Relaxed point defects in MgZnAl2Ga2Te2Se6 (P1)

Each is one defect in a periodic cell, named by the atoms that it adds and removes. Nearby atoms may have rearranged, and its site needn't be the most stable one. Unless it was free, the lattice is the bulk crystal's, which may come from another functional.

Se in place of one Mg atom (Al8Ga8Mg3Se25Te8Zn4, charge -2), loosely relaxed in r2SCAN+rVV10:
56
Lattice="8.112 -8.0542 0.0035 8.285 8.0445 0.0019 0.0128 -7.8508 11.0825" pbc="T T T"
Zn 4.034 -4.001 0.026
Zn 12.201 -4.018 0.034
Mg 8.183 -0.028 0.024
Se 1.176 -0.643 0.06
Al 12.185 0.029 0.105
Te 14.348 -0.032 1.443
Se 6.157 4.149 1.405
Te 10.037 -4.102 1.55
Se 6.044 -3.856 1.468
Te 5.867 -0.089 1.475
Se 10.238 0.123 1.535
Te 10.167 3.984 1.569
Se 2.229 0.393 2.095
Ga 5.997 -5.915 2.777
Ga 6.099 2.133 2.766
Ga 10.136 -1.883 2.877
Ga 2.02 -1.838 2.957
Se 3.93 -5.867 4.083
Se 12.194 -5.808 4.128
Se 12.247 -1.995 4.066
Se 8.157 2.045 4.102
Se 8.008 -9.919 4.175
Se 8.006 -5.926 4.202
Se 4.12 -2.093 4.174
Se 8.079 -1.863 4.197
Zn 16.357 -3.951 5.529
Al 12.147 -3.878 5.53
Mg 4.184 0.085 5.489
Mg 12.343 0.098 5.539
Al 7.98 -7.927 5.553
Al 3.903 -3.998 5.566
Zn 8.109 -3.905 5.632
Al 8.074 0.124 5.58
Se 1.963 -3.819 6.958
Se 10.21 -3.812 6.957
Te 10.069 -8.019 7.11
Se 6.117 -7.885 7.056
Te 14.234 -4.073 7.074
Se 6.179 0.208 7.056
Te 5.964 -4.083 7.153
Te 10.119 0.07 7.163
Ga 6.098 -9.898 8.419
Ga 10.184 -5.765 8.407
Ga 6.064 -1.802 8.416
Ga 1.793 -5.714 8.505
Se 8.222 -2.081 9.392
Se 4.043 -9.873 9.643
Se 8.184 -9.946 9.63
Se 7.854 -13.736 9.672
Se 12.138 -9.791 9.744
Se 3.903 -5.875 9.736
Se 12.225 -5.877 9.715
Se 8.126 -5.78 9.677
Al 7.94 -11.867 11.034
Al 8.1 -3.791 11.024
Al 3.56 -7.897 11.071

Se in place of one Mg atom (Al8Ga8Mg3Se25Te8Zn4, charge +1, atomic moments summing to 0.6 μB), relaxed in r2SCAN+rVV10:
56
Lattice="8.112 -8.0542 0.0035 8.285 8.0445 0.0019 0.0128 -7.8508 11.0825" pbc="T T T"
Zn 12.204 -4.033 0.03
Mg 8.286 0.029 0.017
Zn 12.282 4.004 0.049
Al 3.963 -0.021 0.051
Se 8.234 -7.56 0.227
Se 6.125 4.133 1.418
Te 10.041 -4.165 1.529
Se 6.029 -3.936 1.461
Se 10.376 0.084 1.53
Te 10.116 3.879 1.528
Te 6.039 -0.099 1.625
Te 14.321 -0.132 1.592
Se 2.233 0.111 1.777
Ga 6.048 -5.856 2.932
Ga 1.949 -2.013 2.934
Ga 10.175 -1.936 2.866
Ga 6.127 2.186 2.858
Se 3.935 -5.892 4.094
Se 12.158 -5.828 4.097
Se 4.066 -2.106 4.093
Se 12.287 -2.018 4.06
Se 7.993 -9.946 4.198
Se 8.121 -6.002 4.171
Se 8.12 -1.896 4.162
Se 8.191 2.064 4.155
Al 12.15 -3.925 5.525
Mg 4.159 0.061 5.463
Al 8.003 -7.962 5.601
Al 3.952 -3.981 5.552
Zn 16.384 -3.951 5.583
Zn 8.193 -3.936 5.584
Al 8.07 0.091 5.557
Mg 12.325 0.062 5.565
Se 2.018 -3.824 6.986
Se 10.237 -3.808 6.983
Se 6.175 0.179 7.02
Te 10.088 -8.069 7.141
Se 6.1 -7.837 7.062
Te 6.05 -4.094 7.107
Te 14.241 -4.03 7.112
Te 10.098 -0.032 7.184
Ga 6.018 -9.824 8.428
Ga 1.922 -5.794 8.374
Ga 10.205 -5.794 8.376
Ga 6.122 -1.831 8.377
Se 7.803 -13.626 9.498
Se 8.113 -9.915 9.636
Se 8.125 -5.764 9.618
Se 8.173 -1.951 9.605
Se 12.161 -9.859 9.673
Se 3.952 -9.837 9.73
Se 3.946 -5.904 9.727
Se 12.281 -5.884 9.681
Al 12.176 -7.88 11.016
Al 8.038 -3.834 11.028
Al 7.946 -11.786 11.079

Se in place of one Mg atom (Al8Ga8Mg3Se25Te8Zn4, charge -1, atomic moments summing to 0.6 μB), loosely relaxed in r2SCAN+rVV10:
56
Lattice="8.112 -8.0542 0.0035 8.285 8.0445 0.0019 0.0128 -7.8508 11.0825" pbc="T T T"
Zn 4.044 -4.009 0.023
Zn 12.203 -4.011 0.037
Al 12.174 0.027 0.109
Se 6.143 4.153 1.418
Se 6.039 -3.886 1.474
Te 5.917 -0.095 1.486
Te 14.306 -0.055 1.496
Se 10.236 0.117 1.543
Te 10.136 4.073 1.511
Te 10.051 -4.11 1.561
Se 2.254 0.393 2.024
Ga 5.971 -5.927 2.813
Ga 6.115 2.134 2.776
Ga 10.158 -1.886 2.894
Ga 1.979 -1.824 2.983
Se 3.889 -5.856 4.079
Se 12.191 -5.838 4.122
Se 4.088 -2.074 4.146
Se 12.27 -2.041 4.087
Se 8.174 2.066 4.102
Se 7.984 -9.904 4.192
Se 8.006 -5.936 4.199
Se 8.088 -1.862 4.185
Zn 16.346 -3.946 5.537
Mg 4.176 0.079 5.513
Mg 12.361 0.088 5.509
Al 7.976 -7.914 5.58
Al 3.886 -3.983 5.552
Zn 8.123 -3.903 5.613
Al 12.14 -3.926 5.55
Al 8.08 0.128 5.561
Se 1.955 -3.797 6.968
Se 10.208 -3.82 6.969
Se 6.19 0.223 7.046
Te 10.06 -8.032 7.137
Se 6.103 -7.865 7.072
Te 5.966 -4.052 7.119
Te 14.244 -4.077 7.118
Te 10.138 0.041 7.138
Ga 6.062 -9.875 8.428
Ga 10.178 -5.768 8.416
Ga 1.883 -5.737 8.43
Ga 6.047 -1.785 8.399
Se 8.201 -2.073 9.39
Se 8.154 -10.028 9.631
Se 7.963 -13.88 9.728
Se 4.003 -9.855 9.673
Se 12.134 -9.792 9.745
Se 3.957 -5.857 9.706
Se 12.222 -5.876 9.726
Se 8.114 -5.791 9.672
Al 8.043 -3.802 11.006
Al 7.948 -11.921 11.084
Se 1.109 -8.275 11.056
Mg 8.226 -7.917 11.082
Al 3.663 -7.845 11.072

Se in place of one Ga atom (Al8Ga7Mg4Se25Te8Zn4, charge +1), relaxed in r2SCAN+rVV10:
56
Lattice="8.112 -8.0542 0.0035 8.285 8.0445 0.0019 0.0128 -7.8508 11.0825" pbc="T T T"
Al 3.907 0.03 0.048
Al 12.137 0.019 0.037
Zn 12.274 4.023 0.045
Se 6.094 4.319 1.319
Se 6.045 -3.877 1.425
Te 10.046 -4.144 1.54
Se 2.042 0.108 1.543
Se 10.257 0.099 1.534
Te 14.213 -0.079 1.604
Te 10.113 3.909 1.552
Te 6.003 -0.176 1.667
Ga 6.035 -5.852 2.859
Ga 1.936 -1.914 2.882
Ga 10.161 -1.921 2.867
Se 6.162 2.235 2.928
Se 12.027 -5.898 4.109
Se 3.944 -5.844 4.083
Se 4.035 -2.065 4.081
Se 12.263 -2.067 4.062
Se 8 -9.943 4.196
Se 8.1 -5.983 4.154
Se 8.121 -1.904 4.202
Se 8.414 1.992 4.301
Al 3.926 -3.95 5.538
Al 12.113 -3.917 5.544
Mg 4.199 0.012 5.545
Mg 12.396 0.068 5.479
Zn 8.125 -11.961 5.636
Al 7.998 -7.945 5.571
Zn 8.17 -3.961 5.589
Al 8.158 0.016 5.662
Se 2.042 -3.801 7.026
Se 10.206 -3.823 6.989
Te 10.072 -8.031 7.136
Se 6.116 -7.841 7.052
Te 14.212 -4.066 7.091
Te 6.019 -4.042 7.1
Se 6.23 0.209 7.065
Te 10.241 -0.041 7.202
Ga 6.017 -9.851 8.385
Ga 2.007 -5.785 8.417
Ga 10.176 -5.78 8.42
Ga 6.092 -1.8 8.407
Se 8.019 -13.789 9.626
Se 8.103 -9.972 9.613
Se 8.076 -5.738 9.645
Se 8.208 -1.898 9.578
Se 12.132 -9.787 9.686
Se 4.083 -5.877 9.711
Se 12.241 -5.866 9.71
Se 3.989 -9.797 9.751
Al 7.974 -11.869 11.05
Mg 8.265 -7.859 11.049
Mg 0.038 -7.847 11.045
Al 8.079 -3.782 11.019
Zn 12.16 -11.845 11.054

Se in place of one Al atom (Al7Ga8Mg4Se25Te8Zn4, charge +3), loosely relaxed in r2SCAN+rVV10:
56
Lattice="8.112 -8.0542 0.0035 8.285 8.0445 0.0019 0.0128 -7.8508 11.0825" pbc="T T T"
Al 8.035 4.01 0.021
Zn 4.049 -4.114 0.145
Se 4.049 -0.078 0.117
Al 12.133 0.118 0.093
Se 6.101 4.072 1.439
Te 10.111 -4.173 1.515
Se 6.096 -3.918 1.469
Te 14.234 -0.08 1.612
Se 2.145 0.046 1.607
Se 10.241 0.148 1.589
Te 10.139 3.884 1.575
Te 6.078 -0.309 1.819
Ga 10.23 -1.924 2.824
Ga 5.993 -5.874 2.881
Ga 6.046 2.158 2.906
Ga 1.962 -2.02 2.993
Se 7.958 -9.885 4.136
Se 8.094 -6.034 4.131
Se 3.912 -5.871 4.112
Se 12.086 -5.879 4.133
Se 4.088 -2.07 4.131
Se 12.289 -2.075 4.073
Se 8.141 2.022 4.147
Se 8.129 -1.858 4.162
Zn 8.561 -3.999 5.306
Al 3.726 -3.96 5.513
Al 12.12 -3.938 5.546
Zn 16.205 -3.937 5.48
Mg 12.362 0.035 5.499
Al 8.009 -7.959 5.614
Mg 4.138 0.067 5.565
Al 8.133 0.103 5.643
Se 1.809 -3.673 6.865
Se 10.206 -3.757 7.03
Se 6.102 -7.846 7.062
Se 6.202 0.145 7.06
Te 10.05 -8.032 7.196
Te 14.175 -4.086 7.152
Te 10.211 0.052 7.219
Te 5.702 -4.098 7.324
Ga 2.02 -5.603 8.231
Ga 6.12 -9.854 8.373
Ga 10.139 -5.766 8.429
Ga 6.024 -1.728 8.554
Se 4.357 -5.347 9.159
Se 8.174 -13.789 9.649
Se 8.144 -9.979 9.644
Se 8.164 -1.963 9.631
Se 12.227 -5.826 9.701
Se 8.047 -5.737 9.654
Se 4.001 -9.888 9.77
Se 12.068 -9.672 9.759
Zn 12.235 -11.721 11.049
Mg 8.283 -7.856 11.049
Mg 8.348 0.177 11.021
Al 8.01 -11.885 11.071

Se in place of one Al atom (Al7Ga8Mg4Se25Te8Zn4, charge +1), relaxed in r2SCAN+rVV10:
56
Lattice="8.112 -8.0542 0.0035 8.285 8.0445 0.0019 0.0128 -7.8508 11.0825" pbc="T T T"
Zn 12.22 -3.945 0.032
Al 12.146 0.025 0.039
Zn 12.353 3.941 0.045
Al 8.056 4.024 0.009
Se 3.91 0.024 0.051
Te 10.08 -4.14 1.548
Se 6.071 -3.918 1.46
Se 10.249 0.112 1.519
Te 10.171 3.925 1.545
Se 6.139 4.122 1.459
Te 14.21 -0.099 1.624
Te 6.03 -0.185 1.739
Se 2.017 0.181 1.695
Ga 6.026 -5.88 2.883
Ga 1.952 -1.946 2.935
Ga 10.168 -1.904 2.857
Ga 6.101 2.197 2.911
Se 12.123 -5.861 4.116
Se 3.943 -5.845 4.113
Se 4.053 -2.03 4.107
Se 12.245 -2.044 4.086
Se 8.197 2.061 4.136
Se 7.986 -9.905 4.175
Se 8.097 -5.981 4.168
Se 8.095 -1.829 4.16
Al 3.904 -3.928 5.534
Al 12.104 -3.931 5.536
Zn 16.354 -3.934 5.544
Mg 12.371 0.072 5.521
Al 8.001 -7.938 5.596
Zn 8.167 -3.919 5.572
Mg 4.164 0.085 5.557
Al 8.115 0.132 5.604
Se 1.979 -3.766 6.954
Se 10.193 -3.787 6.997
Se 6.111 -7.873 7.073
Te 14.225 -4.117 7.061
Te 6.006 -4 7.095
Se 6.219 0.222 7.069
Te 10.057 -8.038 7.177
Te 10.181 0.025 7.189
Ga 6.052 -9.923 8.356
Ga 10.161 -5.765 8.411
Ga 2.009 -5.711 8.378
Ga 6.121 -1.771 8.434
Se 4.166 -5.643 9.54
Se 3.962 -10.027 9.594
Se 8.101 -9.999 9.629
Se 8.061 -13.795 9.654
Se 12.166 -9.779 9.711
Se 12.246 -5.898 9.68
Se 8.073 -5.735 9.652
Se 8.21 -1.931 9.651
Mg 8.246 -7.871 11.034
Al 7.991 -11.884 11.081
Mg 0.044 -7.851 11.07

Se in place of one Al atom (Al7Ga8Mg4Se25Te8Zn4, charge +2, atomic moments summing to 0.6 μB), loosely relaxed in r2SCAN+rVV10:
56
Lattice="8.112 -8.0542 0.0035 8.285 8.0445 0.0019 0.0128 -7.8508 11.0825" pbc="T T T"
Mg 0.05 -0.003 0.009
Al 8.066 4.028 0.02
Zn 12.355 3.997 0.005
Al 12.107 0.084 0.108
Se 3.91 -0.102 0.224
Se 6.081 -3.879 1.428
Se 6.136 4.136 1.445
Te 10.12 -4.174 1.507
Te 10.19 3.933 1.531
Te 14.204 -0.066 1.637
Se 10.204 0.121 1.581
Te 6.036 -0.185 1.788
Se 2.019 0.18 1.763
Ga 10.202 -1.941 2.843
Ga 5.975 -5.824 2.851
Ga 6.078 2.211 2.894
Ga 1.933 -1.962 2.959
Se 8.054 -6.018 4.15
Se 3.914 -5.844 4.12
Se 12.114 -5.847 4.128
Se 4.07 -2.06 4.113
Se 12.271 -2.07 4.086
Se 8.173 2.019 4.129
Se 7.953 -9.93 4.162
Se 8.117 -1.899 4.186
Zn 8.542 -4.01 5.37
Zn 16.264 -3.972 5.505
Al 3.746 -3.933 5.527
Mg 4.156 0.079 5.531
Mg 12.379 0.052 5.495
Al 7.998 -7.978 5.596
Al 12.143 -3.935 5.566
Al 8.135 0.093 5.618
Se 1.846 -3.688 6.915
Se 6.208 0.132 7.048
Se 6.114 -7.887 7.054
Te 14.224 -4.148 7.119
Se 10.226 -3.765 7.053
Te 10.06 -8.035 7.16
Te 10.21 0.045 7.192
Te 5.731 -4.109 7.329
Ga 2.06 -5.639 8.268
Ga 6.077 -9.918 8.363
Ga 10.166 -5.785 8.426
Ga 6.032 -1.739 8.555
Se 4.399 -5.432 9.203
Se 3.965 -9.971 9.566
Se 8.123 -9.979 9.629
Se 8.17 -1.927 9.646
Se 8.192 -13.802 9.665
Se 12.237 -5.884 9.703
Se 8.076 -5.726 9.654
Se 12.078 -9.707 9.771
Mg 8.225 -7.861 11.047
Al 8.017 -11.876 11.066
Zn 12.266 -11.773 11.056

Te in place of one Mg atom (Al8Ga8Mg3Se24Te9Zn4, charge +1, atomic moments summing to 0.6 μB), relaxed in r2SCAN+rVV10:
56
Lattice="8.112 -8.0542 0.0035 8.285 8.0445 0.0019 0.0128 -7.8508 11.0825" pbc="T T T"
Zn 4.015 -4.01 0.047
Al 12.164 0.02 0.046
Al 7.992 3.937 0.001
Al 7.932 -3.95 0.053
Zn 12.195 -4.011 0.051
Al 4.016 0.034 0.074
Se 6.023 -3.916 1.488
Te 10.116 3.951 1.529
Se 6.113 4.144 1.459
Te 10.043 -4.133 1.568
Te 14.263 -0.151 1.614
Te 6.083 -0.098 1.639
Se 10.302 0.112 1.559
Se 2.256 0.2 1.785
Ga 6.031 -5.906 2.879
Ga 10.163 -1.899 2.899
Ga 6.136 2.178 2.879
Ga 1.934 -1.948 2.964
Se 3.919 -5.89 4.065
Se 12.155 -5.85 4.102
Se 4.069 -2.06 4.074
Se 12.271 -2.043 4.085
Se 7.975 -9.908 4.207
Se 8.091 -5.983 4.179
Se 8.109 -1.869 4.202
Se 8.191 2.087 4.183
Al 3.923 -3.971 5.49
Al 12.128 -3.942 5.536
Mg 4.153 0.071 5.504
Mg 12.354 0.067 5.533
Zn 8.076 -11.962 5.593
Al 7.988 -7.928 5.616
Zn 8.179 -3.928 5.587
Al 8.067 0.118 5.586
Se 2.027 -3.754 6.952
Se 10.22 -3.811 6.989
Se 6.089 -7.829 7.084
Te 5.997 -4.078 7.068
Te 14.221 -4.043 7.125
Se 6.17 0.209 7.068
Te 10.069 -8.049 7.164
Te 10.13 0.02 7.172
Ga 1.997 -5.715 8.336
Ga 5.974 -1.832 8.343
Ga 5.995 -9.834 8.424
Ga 10.189 -5.776 8.41
Se 8.125 -2.193 9.427
Se 7.937 -13.651 9.545
Se 8.102 -9.981 9.618
Se 8.097 -5.806 9.639
Se 12.112 -9.816 9.738
Se 4.002 -5.857 9.727
Se 12.251 -5.863 9.721
Se 3.947 -9.79 9.756
Te 0.572 -7.901 10.778
Mg 8.304 -7.887 11.077

Te in place of one Zn atom (Al8Ga8Mg4Se24Te9Zn3, charge +2), relaxed in r2SCAN+rVV10:
56
Lattice="8.112 -8.0542 0.0035 8.285 8.0445 0.0019 0.0128 -7.8508 11.0825" pbc="T T T"
Zn 4.101 -4.003 0.041
Mg 8.292 8.029 0.007
Al 3.889 -0.125 0.083
Al 12.121 0.165 0.076
Se 6.132 -3.883 1.481
Se 10.217 0.102 1.531
Te 10.119 -4.203 1.566
Te 5.992 -0.072 1.606
Te 14.178 -0.083 1.627
Se 2.031 0.085 1.552
Te 10.227 3.889 1.569
Se 6.37 4.22 1.717
Ga 6.032 -5.861 2.887
Ga 1.977 -1.927 2.893
Ga 10.193 -1.855 2.928
Ga 6.141 2.107 2.984
Se 3.948 -5.839 4.11
Se 12.133 -5.833 4.116
Se 4.062 -2.038 4.103
Se 12.275 -2.049 4.093
Se 8.093 -1.934 4.129
Se 8.024 -9.919 4.173
Se 8.114 -5.949 4.153
Se 8.243 2.05 4.17
Mg 4.123 -7.956 5.522
Al 3.897 -3.929 5.541
Mg 4.177 0.091 5.508
Al 8.12 0.055 5.53
Al 8.033 -7.942 5.568
Zn 8.146 -3.932 5.621
Al 12.108 -3.926 5.567
Zn 16.361 -3.927 5.574
Se 1.981 -3.799 7.002
Se 10.182 -3.772 7
Se 6.242 0.257 7.004
Se 6.159 -7.832 7.063
Te 14.222 -4.056 7.086
Te 5.97 -4.024 7.139
Te 10.163 -0.081 7.127
Te 10.098 -8.011 7.172
Ga 1.828 -5.83 8.28
Ga 6.094 -1.733 8.33
Ga 6.049 -9.863 8.382
Ga 10.163 -5.726 8.416
Se 7.946 -13.832 9.632
Se 8.148 -9.986 9.61
Se 12.021 -9.533 9.552
Se 3.922 -6.17 9.55
Se 8.121 -1.916 9.646
Se 3.991 -9.87 9.698
Se 12.25 -5.807 9.683
Se 8.074 -5.72 9.663
Al 7.949 -11.895 10.996
Mg 8.212 -7.865 11.049
Te 4.34 -3.816 10.99
Al 8.174 -3.813 11.084

Te in place of one Zn atom (Al8Ga8Mg4Se24Te9Zn3, charge +1, atomic moments summing to 0.6 μB), relaxed in r2SCAN+rVV10:
56
Lattice="8.112 -8.0542 0.0035 8.285 8.0445 0.0019 0.0128 -7.8508 11.0825" pbc="T T T"
Mg 8.111 -8.039 0.011
Zn 4.087 -4.019 0.039
Al 8.174 4.051 0.019
Al 3.881 -0.106 0.061
Al 12.109 0.133 0.095
Se 6.069 -3.881 1.485
Se 10.206 0.088 1.54
Te 10.026 -4.21 1.572
Te 14.175 -0.072 1.642
Te 5.986 -0.048 1.593
Se 2.033 0.087 1.551
Te 10.247 3.881 1.572
Se 6.445 4.258 1.747
Ga 6.022 -5.845 2.898
Ga 1.976 -1.929 2.885
Ga 10.124 -1.947 2.861
Ga 6.142 2.134 2.967
Se 3.941 -5.833 4.132
Se 12.13 -5.832 4.097
Se 4.053 -2.025 4.114
Se 12.216 -2.042 4.073
Se 8.054 -1.909 4.137
Se 8.029 -9.933 4.181
Se 8.098 -5.972 4.173
Se 8.24 2.053 4.168
Al 12.097 -3.916 5.538
Mg 4.161 0.108 5.517
Al 8.104 0.064 5.529
Mg 12.375 0.073 5.515
Al 8.013 -7.955 5.578
Al 3.897 -3.918 5.555
Zn 8.153 -3.92 5.584
Zn 16.366 -3.939 5.589
Se 1.983 -3.801 7.019
Se 10.181 -3.79 6.991
Se 6.234 0.28 7.005
Se 6.13 -7.854 7.052
Te 5.992 -4.008 7.119
Te 14.201 -4.048 7.078
Te 10.139 -0.054 7.127
Te 10.079 -8.03 7.182
Ga 1.839 -5.821 8.334
Ga 6.137 -1.716 8.326
Ga 6.026 -9.865 8.399
Ga 10.163 -5.742 8.415
Se 3.965 -6.201 9.5
Se 8.11 -9.985 9.627
Se 12.107 -9.585 9.588
Se 7.934 -13.798 9.651
Se 3.964 -9.883 9.704
Se 12.244 -5.837 9.693
Se 8.08 -5.706 9.668
Se 8.16 -1.898 9.656
Te 4.687 -3.845 10.831
Mg 8.217 -7.859 11.042
Al 7.957 -11.872 11.075

Te in place of one Ga atom (Al8Ga7Mg4Se24Te9Zn4, charge +1), loosely relaxed in r2SCAN+rVV10:
56
Lattice="8.112 -8.0542 0.0035 8.285 8.0445 0.0019 0.0128 -7.8508 11.0825" pbc="T T T"
Al 3.898 0.019 0.038
Al 12.141 0.023 0.039
Zn 12.271 4.004 0.052
Se 6.082 4.41 1.194
Se 6.044 -3.88 1.421
Te 10.044 -4.148 1.513
Se 2.042 0.103 1.543
Se 10.254 0.095 1.531
Te 10.097 3.902 1.547
Te 6.007 -0.202 1.643
Te 14.209 -0.072 1.622
Ga 6.037 -5.842 2.862
Ga 1.931 -1.918 2.885
Ga 10.161 -1.931 2.859
Te 6.194 2.322 2.966
Se 3.943 -5.834 4.077
Se 4.032 -2.063 4.083
Se 12.257 -2.093 4.064
Se 8.003 -9.961 4.21
Se 8.102 -5.979 4.154
Se 11.899 -5.922 4.183
Se 8.129 -1.904 4.206
Se 8.568 1.965 4.386
Al 3.928 -3.949 5.543
Mg 12.394 0.065 5.458
Al 7.992 -7.945 5.567
Zn 8.172 -3.961 5.597
Al 12.067 -3.927 5.571
Mg 4.178 -0.007 5.58
Zn 8.154 -11.975 5.668
Al 8.207 -0.008 5.698
Se 6.107 -7.843 7.044
Se 10.182 -3.799 7.031
Te 14.202 -4.072 7.078
Te 6.019 -4.039 7.104
Se 2.064 -3.789 7.058
Se 6.244 0.214 7.051
Te 10.045 -8.039 7.156
Te 10.286 -0.065 7.234
Ga 6.008 -9.857 8.374
Ga 2.019 -5.797 8.411
Ga 10.168 -5.781 8.422
Ga 6.091 -1.789 8.394
Se 8.219 -1.868 9.542
Se 8.024 -13.801 9.614
Se 8.095 -9.984 9.598
Se 12.119 -9.751 9.649
Se 8.071 -5.739 9.644
Se 4.088 -5.881 9.712
Se 12.238 -5.869 9.705
Se 3.992 -9.819 9.759
Al 7.963 -11.88 11.036
Zn 12.13 -11.818 10.996
Mg 8.277 -7.872 11.027
Al 8.094 -3.752 10.97
Mg 0.029 -7.846 11.052

Te in place of one Al atom (Al7Ga8Mg4Se24Te9Zn4, charge +3), loosely relaxed in r2SCAN+rVV10:
56
Lattice="8.112 -8.0542 0.0035 8.285 8.0445 0.0019 0.0128 -7.8508 11.0825" pbc="T T T"
Al 8.035 4.005 0.013
Te 3.99 0.06 0.052
Al 12.118 0.101 0.114
Zn 4.046 -4.123 0.151
Se 6.107 4.065 1.439
Te 10.128 -4.185 1.494
Se 6.103 -3.925 1.461
Te 14.212 -0.091 1.635
Se 10.229 0.116 1.608
Te 10.128 3.871 1.571
Se 1.991 0.056 1.677
Te 6.121 -0.278 1.831
Ga 10.215 -1.96 2.845
Ga 6.003 -5.873 2.884
Ga 6.087 2.175 2.944
Ga 1.916 -2.04 2.993
Se 3.92 -5.87 4.112
Se 12.101 -5.887 4.125
Se 4.064 -2.059 4.091
Se 12.281 -2.092 4.079
Se 7.927 -9.909 4.156
Se 8.09 -6.017 4.156
Se 8.121 -1.871 4.199
Se 8.182 2.036 4.172
Zn 8.465 -4.004 5.416
Al 3.738 -3.942 5.484
Zn 16.219 -3.941 5.518
Mg 12.37 0.028 5.489
Al 8.011 -7.966 5.608
Al 12.116 -3.955 5.55
Mg 4.145 0.061 5.556
Al 8.142 0.106 5.651
Se 1.843 -3.665 6.873
Se 10.214 -3.773 7.046
Se 6.104 -7.848 7.054
Se 6.207 0.185 7.061
Te 10.057 -8.036 7.187
Te 14.175 -4.122 7.156
Te 10.225 0.047 7.22
Te 5.752 -4.022 7.255
Ga 2.063 -5.609 8.217
Ga 6.119 -9.877 8.331
Ga 10.146 -5.778 8.435
Ga 6.044 -1.687 8.55
Se 4.431 -5.334 9.098
Se 8.212 -13.785 9.638
Se 8.123 -9.978 9.637
Se 8.042 -5.741 9.64
Se 8.173 -1.954 9.632
Se 3.996 -9.947 9.718
Se 12.224 -5.849 9.72
Se 12.083 -9.672 9.75
Zn 12.256 -11.725 11.027
Mg 8.298 -7.856 11.042
Mg 8.289 0.188 11.021
Al 8.018 -11.886 11.064

Te in place of one Al atom (Al7Ga8Mg4Se24Te9Zn4, charge +1), loosely relaxed in r2SCAN+rVV10:
56
Lattice="8.112 -8.0542 0.0035 8.285 8.0445 0.0019 0.0128 -7.8508 11.0825" pbc="T T T"
Al 7.968 -4.025 0.022
Al 12.148 0.021 0.028
Zn 12.352 3.885 0.048
Al 8.06 4.019 0.008
Zn 12.217 -3.868 0.09
Se 6.054 -3.927 1.477
Se 10.262 0.119 1.514
Se 6.157 4.117 1.479
Te 10.07 -4.111 1.579
Te 14.19 -0.104 1.629
Te 10.168 3.929 1.553
Se 1.926 0.195 1.74
Te 6.101 -0.188 1.779
Ga 6.018 -5.891 2.896
Ga 1.919 -1.94 2.947
Ga 10.187 -1.873 2.88
Ga 6.14 2.193 2.937
Se 3.933 -5.852 4.121
Se 12.138 -5.874 4.1
Se 4.036 -2.019 4.092
Se 12.262 -2.032 4.105
Se 8.246 2.048 4.145
Se 7.956 -9.912 4.184
Se 8.088 -5.995 4.175
Se 8.117 -1.811 4.176
Mg 4.08 -7.967 5.548
Al 3.913 -3.919 5.521
Zn 8.182 -3.914 5.541
Al 12.118 -3.945 5.524
Zn 16.376 -3.939 5.525
Al 7.988 -7.947 5.609
Mg 4.165 0.082 5.557
Al 8.123 0.136 5.629
Se 1.984 -3.727 6.936
Te 14.251 -4.155 7.024
Te 6.033 -3.997 7.049
Se 10.198 -3.797 6.971
Se 6.106 -7.9 7.101
Se 6.217 0.212 7.077
Te 10.055 -8.044 7.176
Te 10.181 0.054 7.234
Ga 6.061 -9.985 8.335
Ga 10.16 -5.765 8.399
Ga 1.977 -5.653 8.371
Ga 6.126 -1.793 8.424
Se 3.952 -10.187 9.513
Se 4.131 -5.488 9.519
Se 8.095 -10.007 9.638
Se 8.072 -5.734 9.645
Se 8.212 -1.936 9.65
Se 8.047 -13.781 9.671
Se 12.165 -9.772 9.699
Se 12.251 -5.922 9.659
Mg 8.269 -7.869 11.025
Te 3.909 -7.809 11.019
Mg 8.29 0.19 11.072

Te in place of one Al atom (Al7Ga8Mg4Se24Te9Zn4, charge +2, atomic moments summing to 0.7 μB), relaxed in r2SCAN+rVV10:
56
Lattice="8.112 -8.0542 0.0035 8.285 8.0445 0.0019 0.0128 -7.8508 11.0825" pbc="T T T"
Al 8.05 4.017 0.014
Al 12.126 0.053 0.067
Zn 12.353 3.927 0.098
Te 10.099 -4.154 1.53
Se 6.087 -3.92 1.469
Se 6.129 4.09 1.456
Te 14.189 -0.106 1.641
Se 10.233 0.113 1.552
Te 10.161 3.907 1.555
Se 1.937 0.128 1.728
Te 6.105 -0.251 1.789
Ga 6.011 -5.884 2.887
Ga 10.176 -1.923 2.86
Ga 6.119 2.178 2.931
Ga 1.915 -1.988 2.974
Se 3.928 -5.857 4.115
Se 12.129 -5.884 4.111
Se 12.252 -2.063 4.083
Se 4.046 -2.036 4.095
Se 7.941 -9.913 4.18
Se 8.088 -5.987 4.17
Se 8.097 -1.847 4.191
Se 8.212 2.046 4.16
Al 3.839 -3.931 5.509
Al 12.096 -3.947 5.527
Zn 16.323 -3.94 5.535
Mg 12.365 0.051 5.512
Al 8.008 -7.947 5.6
Zn 8.218 -3.969 5.575
Mg 4.16 0.072 5.564
Al 8.127 0.119 5.635
Se 1.936 -3.71 6.93
Se 10.198 -3.782 7.011
Se 6.11 -7.86 7.065
Te 14.204 -4.121 7.08
Te 5.948 -3.966 7.102
Se 6.215 0.22 7.076
Te 10.058 -8.045 7.185
Te 10.202 0.031 7.217
Ga 6.112 -9.911 8.322
Ga 2.04 -5.66 8.314
Ga 10.154 -5.768 8.412
Ga 6.096 -1.732 8.483
Se 4.306 -5.477 9.311
Se 3.994 -10.02 9.614
Se 8.124 -9.999 9.629
Se 8.058 -5.728 9.639
Se 8.2 -1.939 9.649
Se 8.129 -13.794 9.651
Se 12.133 -9.736 9.719
Se 12.231 -5.875 9.698
Mg 8.28 -7.863 11.016
Al 8.003 -11.89 11.079
Zn 12.244 -11.764 11.077
Te 3.942 -7.786 11.08
Mg 8.275 0.189 11.062
